Relaxed crystal structures

Ga3AlO6 (R-3), relaxed in r2SCAN:
{"group": "R-3", "cell": {"a": 8.245, "c": 9.795}, "sites": [["Ga", "18f", 0.0424, 0.2666, 0.2086], ["Al", "3a", 0, 0, 0], ["Al", "3b", 0, 0, 0.5], ["O", "18f", 0.021, 0.1867, 0.8789], ["O", "18f", 0.0212, 0.2049, 0.3982]]}

Ga2O3 (R-3), relaxed in r2SCAN:
{"group": "R-3", "cell": {"a": 8.342, "c": 9.91}, "sites": [["Ga", "18f", 0.0419, 0.2658, 0.2086], ["Ga", "3a", 0, 0, 0], ["Ga", "3b", 0, 0, 0.5], ["O", "18f", 0.0214, 0.1883, 0.8734], ["O", "18f", 0.0193, 0.2103, 0.3975]]}

MgGa6SiO12 (R-3), relaxed in r2SCAN:
{"group": "R-3", "cell": {"a": 8.395, "c": 9.528}, "sites": [["Ga", "18f", 0.0428, 0.2682, 0.2047], ["Si", "3a", 0, 0, 0], ["Mg", "3b", 0, 0, 0.5], ["O", "18f", 0.0307, 0.1802, 0.8836], ["O", "18f", 0.0179, 0.2226, 0.3988]]}

InB3O6 (R-3), relaxed in r2SCAN:
{"group": "R-3", "cell": {"a": 11.355, "c": 6.109}, "sites": [["B", "18f", 0.7497, 0.9993, 0.2989], ["In", "3a", 0, 0, 0], ["In", "3b", 0, 0, 0.5], ["O", "18f", 0.8741, 1.0184, 0.2464], ["O", "18f", 0.7349, 0.0393, 0.5031]]}

Zn3TeO6 (R-3), relaxed in r2SCAN:
{"group": "R-3", "cell": {"a": 8.585, "c": 10.536}, "sites": [["Zn", "18f", 0.0383, 0.26, 0.2168], ["Te", "3a", 0, 0, 0], ["Te", "3b", 0, 0, 0.5], ["O", "18f", 0.0238, 0.1862, 0.8853], ["O", "18f", 0.0334, 0.2029, 0.4013]]}

Be3TeO6 (R-3), relaxed in r2SCAN:
{"group": "R-3", "cell": {"a": 8.824, "c": 9.823}, "sites": [["Be", "18f", 0.1629, 0.2616, 0.239], ["Te", "3a", 0, 0, 0], ["Te", "3b", 0, 0, 0.5], ["O", "18f", -0.0146, 0.1709, 0.8906], ["O", "18f", 0.0832, 0.2019, 0.3879]]}
